Relaxed crystal structures

PuCuHg (P4/mmm), relaxed in r2SCAN:
{"group": "P4/mmm", "cell": {"a": 3.233, "c": 11.8}, "sites": [["Pu", "2g", 0, 0, 0.3377], ["Cu", "1a", 0, 0, 0], ["Cu", "1d", 0.5, 0.5, 0.5], ["Hg", "2h", 0.5, 0.5, 0.1355]]}

PuCuHg (P63/mmc), relaxed in r2SCAN:
{"group": "P6_3/mmc", "cell": {"a": 4.86, "c": 5.933}, "sites": [["Pu", "2a", 0, 0, 0], ["Cu", "2c", "1/3", "2/3", 0.25], ["Hg", "2d", "1/3", "2/3", 0.75]]}

SmCuHg (P63/mmc), relaxed in r2SCAN:
{"group": "P6_3/mmc", "cell": {"a": 4.607, "c": 7.055}, "sites": [["Sm", "2a", 0, 0, 0], ["Cu", "2c", "1/3", "2/3", 0.25], ["Hg", "2d", "1/3", "2/3", 0.75]]}

PuCuHg (P-62m), relaxed in r2SCAN:
{"group": "P-62m", "cell": {"a": 7.509, "c": 3.95}, "sites": [["Pu", "3g", 0.5854, 0, 0.5], ["Hg", "3f", 0.2545, 0, 0], ["Cu", "2c", "1/3", "2/3", 0], ["Cu", "1b", 0, 0, 0.5]]}

PuCuHg (Imma), relaxed in r2SCAN:
{"group": "Imma", "cell": {"a": 5.562, "b": 5.815, "c": 7.725}, "sites": [["Pu", "4e", 0, 0.25, 0.6183], ["Hg", "4a", 0, 0, 0], ["Cu", "4c", 0.25, 0.25, 0.25]]}

PuCuHg (Imma), relaxed in r2SCAN:
{"group": "Imma", "cell": {"a": 5.895, "b": 4.974, "c": 8.346}, "sites": [["Pu", "4d", 0.25, 0.25, 0.75], ["Cu", "4e", 0, 0.25, 0.0702], ["Hg", "4e", 0, 0.25, 0.4021]]}
